Relaxed structures: I4/mmm Sr3Ti2O7(001) on F-43m InP(100)

5 cells of Sr3Ti2O7(001) on 4 of InP(100), with [120] along [01-1]; the film is strained by −4.5% and −4.5% in the plane and +3.4% along its normal. The learned potential PET-MAD placed the film on the substrate, for up to three pairs of terminations. DFT then relaxed up to 6 Å on each side of the interface, with the rest of the substrate held and the rest of the film rigid, and the same atoms of each slab alone.

The interface (32 In, 70 O, 32 P, 30 Sr and 20 Ti atoms), relaxed in r2SCAN+rVV10:
184
Lattice="0 8.3241 0 -8.3241 0 0 0 0 56" pbc="T T F"
In -0.001 0.005 6.682
In -4.163 4.167 6.682
P -4.161 1.784 6.887
P 0.001 2.387 6.889
P -8.323 5.946 6.887
P -4.161 6.549 6.889
In -6.242 2.08 8.442
In -2.084 2.08 8.443
In -6.247 6.242 8.443
In -2.08 6.242 8.442
P -6.236 4.16 9.93
P -2.088 4.161 9.93
P -6.25 8.323 9.93
P -2.074 8.322 9.93
In -4.162 0 11.394
In 0 0 11.394
In -4.162 4.162 11.394
In 0 4.162 11.394
P -4.162 2.081 12.865
P 0 2.081 12.865
P -4.162 6.243 12.865
P 0 6.243 12.865
In -6.243 2.081 14.337
In -2.081 2.081 14.337
In -6.243 6.243 14.337
In -2.081 6.243 14.337
P -6.243 0 15.808
P -2.081 0 15.808
P -6.243 4.162 15.808
P -2.081 4.162 15.808
In -4.162 0 17.28
In 0 0 17.28
In -4.162 4.162 17.28
In 0 4.162 17.28
P -4.162 2.081 18.751
P 0 2.081 18.751
P -4.162 6.243 18.751
P 0 6.243 18.751
In -6.243 2.081 20.223
In -2.081 2.081 20.223
In -6.243 6.243 20.223
In -2.081 6.243 20.223
P -6.243 0 21.694
P -2.081 0 21.694
P -6.243 4.162 21.694
P -2.081 4.162 21.694
In -4.162 0 23.166
In 0 0 23.166
In -4.162 4.162 23.166
In 0 4.162 23.166
P -4.119 6.249 24.59
P -0.033 6.236 24.588
P -4.134 2.071 24.688
P -0.028 2.088 24.691
In -6.239 6.235 25.954
In -2.073 6.244 26.11
In -6.241 2.067 26.154
In -2.083 2.08 26.274
P -5.822 4.23 27.561
P -6.649 8.231 27.572
P -2.173 4.265 27.774
P -1.98 8.227 27.773
In -8.111 4.804 28.259
In -4.355 7.639 28.254
O -7.967 5.338 30.332
O -4.47 7.062 30.316
Sr -5.364 4.564 30.682
Sr -2.055 6.199 30.729
Sr -7.056 7.831 30.695
O -6.206 2.036 30.795
O -1.178 0.467 30.869
Sr -3.678 1.198 30.869
Sr -0.413 2.865 30.868
O -2.914 3.589 30.865
O -6.21 6.194 32.464
Ti -6.208 2.034 32.637
O -5.39 0.334 32.704
Ti -1.206 0.368 32.705
O -7.03 3.73 32.704
Ti -2.889 3.697 32.701
O -1.185 4.554 32.723
O -3.741 5.372 32.708
O -0.356 7.018 32.728
O -2.913 7.834 32.721
O -7.875 1.23 32.905
O -2.047 2.033 32.919
O -4.542 2.834 32.91
Ti -7.848 5.375 32.909
Ti -4.573 7.014 32.914
Sr -3.694 1.253 34.804
Sr -0.4 2.813 34.802
Sr -5.339 4.42 34.827
O -7.815 5.39 34.77
Sr -2.045 6.193 34.807
O -4.603 6.994 34.771
Sr -7.082 7.967 34.826
O -1.233 0.31 34.866
O -6.21 2.032 34.877
O -2.863 3.757 34.865
O -5.38 0.366 36.842
O -7.875 1.198 36.842
O -2.05 2.03 36.842
O -4.545 2.863 36.842
O -7.045 3.695 36.842
O -1.216 4.528 36.842
O -3.715 5.36 36.842
O -6.21 6.193 36.842
O -0.385 7.025 36.842
O -2.88 7.858 36.842
Ti -1.214 0.367 36.861
Ti -6.208 2.032 36.861
Ti -2.878 3.697 36.861
Ti -7.873 5.362 36.861
Ti -4.543 7.027 36.861
Sr -3.711 1.2 38.745
Sr -0.382 2.865 38.745
Sr -5.376 4.53 38.745
Sr -2.047 6.195 38.745
Sr -7.041 7.859 38.745
O -1.215 0.367 38.89
O -6.209 2.032 38.89
O -2.88 3.697 38.89
O -7.874 5.362 38.89
O -4.545 7.027 38.89
O -3.712 1.198 41.266
O -0.383 2.863 41.266
O -5.377 4.528 41.266
O -2.048 6.193 41.266
O -7.042 7.858 41.266
Sr -1.214 0.368 41.406
Sr -6.208 2.032 41.406
Sr -2.879 3.697 41.406
Sr -7.873 5.362 41.406
Sr -4.544 7.027 41.406
O -5.378 0.365 43.314
O -7.878 1.197 43.312
Ti -3.711 1.199 43.289
O -2.048 2.03 43.314
O -4.548 2.862 43.312
Ti -0.381 2.864 43.289
O -7.043 3.695 43.314
Ti -5.376 4.529 43.289
O -1.218 4.527 43.312
O -3.713 5.36 43.314
O -6.213 6.191 43.312
Ti -2.046 6.194 43.289
O -0.383 7.025 43.314
Ti -7.04 7.859 43.289
O -2.883 7.856 43.312
Sr -1.211 0.367 45.304
O -3.713 1.198 45.313
Sr -6.206 2.032 45.304
O -0.384 2.863 45.313
Sr -2.876 3.697 45.304
O -5.378 4.528 45.313
Sr -7.87 5.362 45.304
O -2.049 6.192 45.313
Sr -4.541 7.027 45.304
O -7.043 7.857 45.313
O -5.378 0.363 47.332
O -7.879 1.195 47.332
O -2.048 2.028 47.332
O -4.549 2.86 47.332
O -7.043 3.693 47.332
O -1.22 4.525 47.332
O -3.713 5.358 47.332
O -6.214 6.19 47.332
O -0.384 7.023 47.332
O -2.885 7.854 47.332
Ti -3.711 1.199 47.363
Ti -0.381 2.863 47.363
Ti -5.376 4.528 47.363
Ti -2.046 6.193 47.363
Ti -7.04 7.858 47.363
Sr -1.212 0.368 49.199
Sr -6.207 2.033 49.199
Sr -2.877 3.698 49.199
Sr -7.871 5.363 49.199
Sr -4.542 7.028 49.199
O -3.713 1.197 49.342
O -0.384 2.862 49.342
O -5.378 4.527 49.342
O -2.049 6.192 49.342
O -7.043 7.856 49.342

The strained slab of I4/mmm Sr3Ti2O7(001) alone (70 O, 30 Sr and 20 Ti atoms), relaxed in r2SCAN+rVV10:
120
Lattice="0 8.3241 0 -8.3241 0 0 0 0 32" pbc="T T F"
O -1.209 0.358 6.735
O -6.204 2.022 6.735
O -2.874 3.687 6.735
O -7.869 5.352 6.735
O -4.539 7.017 6.735
Sr -3.705 1.193 6.878
Sr -0.376 2.857 6.878
Sr -5.37 4.522 6.878
Sr -2.041 6.187 6.878
Sr -7.035 7.852 6.878
O -5.373 0.356 8.745
Ti -1.209 0.359 8.714
O -7.868 1.188 8.746
Ti -6.203 2.023 8.714
O -2.044 2.021 8.745
O -4.539 2.853 8.746
O -7.038 3.686 8.745
Ti -2.874 3.688 8.714
O -1.209 4.518 8.746
Ti -7.868 5.353 8.714
O -3.709 5.351 8.745
O -6.204 6.183 8.746
Ti -4.538 7.018 8.714
O -0.379 7.016 8.745
O -2.874 7.848 8.746
O -1.21 0.359 10.763
Sr -3.705 1.192 10.77
O -6.205 2.023 10.763
Sr -0.375 2.856 10.77
O -2.875 3.688 10.763
Sr -5.369 4.521 10.77
O -7.869 5.353 10.763
Sr -2.04 6.186 10.77
O -4.54 7.018 10.763
Sr -7.034 7.851 10.77
O -5.374 0.358 12.765
Ti -1.208 0.36 12.784
O -7.869 1.191 12.765
Ti -6.203 2.024 12.784
O -2.045 2.023 12.765
O -4.54 2.855 12.765
O -7.039 3.687 12.765
Ti -2.873 3.689 12.784
O -1.21 4.52 12.765
Ti -7.867 5.354 12.784
O -3.71 5.352 12.765
O -6.205 6.185 12.765
Ti -4.538 7.019 12.784
O -0.38 7.017 12.765
O -2.875 7.85 12.765
Sr -3.706 1.192 14.668
Sr -0.377 2.857 14.668
Sr -5.371 4.522 14.668
Sr -2.041 6.187 14.668
Sr -7.036 7.852 14.668
O -1.21 0.36 14.813
O -6.204 2.025 14.813
O -2.874 3.689 14.813
O -7.869 5.354 14.813
O -4.539 7.019 14.813
O -3.707 1.191 17.189
O -0.378 2.855 17.189
O -5.372 4.52 17.189
O -2.042 6.185 17.189
O -7.037 7.85 17.189
Sr -1.208 0.36 17.329
Sr -6.203 2.025 17.329
Sr -2.873 3.689 17.329
Sr -7.868 5.354 17.329
Sr -4.538 7.019 17.329
O -5.372 0.358 19.237
O -7.872 1.189 19.235
Ti -3.705 1.192 19.212
O -2.043 2.023 19.237
O -4.543 2.854 19.235
Ti -0.376 2.856 19.212
O -7.037 3.687 19.237
Ti -5.37 4.521 19.212
O -1.213 4.519 19.235
O -3.707 5.352 19.237
O -6.207 6.184 19.235
Ti -2.041 6.186 19.212
O -0.378 7.017 19.237
O -2.878 7.849 19.235
Ti -7.035 7.851 19.212
Sr -1.206 0.359 21.227
O -3.708 1.19 21.236
Sr -6.2 2.024 21.227
O -0.378 2.855 21.236
Sr -2.871 3.689 21.227
O -5.373 4.52 21.236
Sr -7.865 5.354 21.227
O -2.043 6.185 21.236
Sr -4.535 7.019 21.227
O -7.037 7.85 21.236
O -5.373 0.356 23.255
O -7.873 1.188 23.255
Ti -3.705 1.191 23.286
O -2.043 2.021 23.255
O -4.544 2.852 23.255
Ti -0.376 2.856 23.286
O -7.037 3.686 23.255
Ti -5.37 4.521 23.286
O -1.214 4.517 23.255
O -3.708 5.35 23.255
O -6.209 6.182 23.255
Ti -2.041 6.185 23.286
O -0.378 7.015 23.255
O -2.879 7.847 23.255
Ti -7.035 7.85 23.286
Sr -1.207 0.361 25.122
Sr -6.201 2.026 25.122
Sr -2.871 3.69 25.122
Sr -7.866 5.355 25.122
Sr -4.536 7.02 25.122
O -3.708 1.19 25.265
O -0.378 2.854 25.265
O -5.373 4.519 25.265
O -2.043 6.184 25.265
O -7.038 7.849 25.265

The interface (32 In, 70 O, 32 P, 30 Sr and 20 Ti atoms), relaxed in r2SCAN+rVV10:
184
Lattice="0 8.3241 0 -8.3241 0 0 0 0 60.48" pbc="T T F"
P -4.158 2.026 7.626
P -8.32 6.188 7.626
In -5.768 2.087 9.449
In -1.606 6.25 9.449
In -2.56 2.091 9.459
In -6.722 6.253 9.459
P -6.248 0.008 10.86
P -2.081 0.005 10.857
P -6.243 4.167 10.857
P -2.086 4.17 10.86
In -0.003 0.025 12.355
In -0.002 4.137 12.351
In -4.165 4.187 12.355
In -4.164 8.3 12.351
P -4.162 2.081 13.82
P 0 2.081 13.82
P -4.162 6.243 13.82
P 0 6.243 13.82
In -6.243 2.081 15.291
In -2.081 2.081 15.291
In -6.243 6.243 15.291
In -2.081 6.243 15.291
P -6.243 0 16.763
P -2.081 0 16.763
P -6.243 4.162 16.763
P -2.081 4.162 16.763
In -4.162 0 18.234
In 0 0 18.234
In -4.162 4.162 18.234
In 0 4.162 18.234
P -4.162 2.081 19.706
P 0 2.081 19.706
P -4.162 6.243 19.706
P 0 6.243 19.706
In -6.243 2.081 21.177
In -2.081 2.081 21.177
In -6.243 6.243 21.177
In -2.081 6.243 21.177
P -6.243 0 22.649
P -2.081 0 22.649
P -6.243 4.162 22.649
P -2.081 4.162 22.649
In -4.162 0 24.12
In 0 0 24.12
In -4.162 4.162 24.12
In 0 4.162 24.12
P -4.162 2.081 25.592
P 0 2.081 25.592
P -4.162 6.243 25.592
P 0 6.243 25.592
In -6.228 6.209 27.023
In -6.234 2.051 27.055
In -2.104 2.061 27.113
In -2.097 6.235 27.099
P -6.198 4.161 28.49
P -6.15 8.251 28.496
P -2.271 4.168 28.625
P -2.217 8.28 28.645
In -8.3 0.38 29.708
In -0.043 3.779 29.711
In -4.316 0.251 30.327
In -4.351 3.67 30.282
P -7.815 2.092 31.388
P -5.308 5.953 31.582
O -5.102 5.831 33.201
Sr -1.064 1.541 33.917
O -3.531 2.312 33.912
Sr -6.084 3.127 33.861
O -0.317 4.105 33.926
Sr -2.718 4.859 33.905
Sr -7.703 6.556 33.923
O -1.808 7.35 33.91
O -6.834 0.663 33.967
Sr -4.354 8.223 33.964
O -4.418 4.065 35.67
O -6.827 4.897 35.665
O -3.576 6.475 35.72
Ti -6.872 0.692 35.839
Ti -3.554 2.384 35.814
Ti -0.21 4.049 35.798
O -6.003 7.319 35.818
Ti -1.885 7.354 35.819
O -2.746 0.686 35.938
O -7.701 2.376 35.894
O -5.215 1.546 35.986
O -1.888 3.216 35.952
O -1.038 5.707 36.02
O -0.222 8.19 35.96
Ti -5.208 5.681 36.129
Sr -1.056 1.537 37.899
O -5.205 5.653 37.929
Sr -4.348 8.274 37.945
O -6.87 0.667 37.962
O -3.565 2.417 37.95
Sr -6.082 3.109 37.955
O -0.156 4.04 37.955
Sr -2.62 4.828 37.953
Sr -7.792 6.563 37.953
O -1.938 7.349 37.958
Ti -6.875 0.699 39.979
O -2.717 0.697 39.959
O -5.212 1.53 39.959
O -7.712 2.362 39.959
Ti -3.546 2.364 39.979
O -1.883 3.195 39.959
O -4.382 4.027 39.959
Ti -0.216 4.029 39.979
O -6.877 4.86 39.959
Ti -5.21 5.694 39.979
O -1.053 5.692 39.959
O -3.548 6.525 39.959
O -6.047 7.357 39.959
Ti -1.881 7.358 39.979
O -0.218 8.189 39.959
Sr -1.049 1.532 41.863
Sr -6.044 3.197 41.863
Sr -2.714 4.862 41.863
Sr -7.708 6.526 41.863
Sr -4.379 8.191 41.863
O -6.877 0.699 42.008
O -3.547 2.364 42.008
O -0.217 4.029 42.008
O -5.212 5.694 42.008
O -1.882 7.359 42.008
O -1.05 1.53 44.383
O -6.045 3.195 44.383
O -2.715 4.86 44.383
O -7.709 6.525 44.383
O -4.38 8.19 44.383
Sr -6.876 0.699 44.524
Sr -3.546 2.364 44.524
Sr -0.216 4.029 44.524
Sr -5.211 5.694 44.524
Sr -1.881 7.359 44.524
O -2.715 0.697 46.432
O -5.215 1.529 46.43
Ti -1.048 1.531 46.407
O -7.71 2.362 46.432
Ti -6.043 3.196 46.407
O -1.886 3.194 46.43
O -4.38 4.027 46.432
O -6.88 4.858 46.43
Ti -2.713 4.861 46.407
O -1.05 5.692 46.432
Ti -7.708 6.526 46.407
O -3.55 6.523 46.43
O -6.045 7.357 46.432
Ti -4.378 8.19 46.407
O -0.221 8.188 46.43
Sr -6.873 0.699 48.422
O -1.051 1.53 48.431
Sr -3.543 2.364 48.422
O -6.045 3.195 48.431
Sr -0.214 4.029 48.422
O -2.716 4.859 48.431
Sr -5.208 5.694 48.422
O -7.71 6.524 48.431
Sr -1.879 7.358 48.422
O -4.381 8.189 48.431
O -2.716 0.695 50.45
O -5.217 1.527 50.45
O -7.71 2.36 50.45
O -1.887 3.192 50.45
O -4.38 4.025 50.45
O -6.881 4.857 50.45
O -1.051 5.69 50.45
O -3.552 6.521 50.45
O -6.045 7.355 50.45
O -0.222 8.186 50.45
Ti -1.048 1.53 50.481
Ti -6.043 3.195 50.481
Ti -2.713 4.86 50.481
Ti -7.708 6.525 50.481
Ti -4.378 8.19 50.481
Sr -6.874 0.7 52.317
Sr -3.544 2.365 52.317
Sr -0.215 4.03 52.317
Sr -5.209 5.695 52.317
Sr -1.879 7.36 52.317
O -1.051 1.529 52.46
O -6.045 3.194 52.46
O -2.716 4.859 52.46
O -7.71 6.523 52.46
O -4.381 8.188 52.46
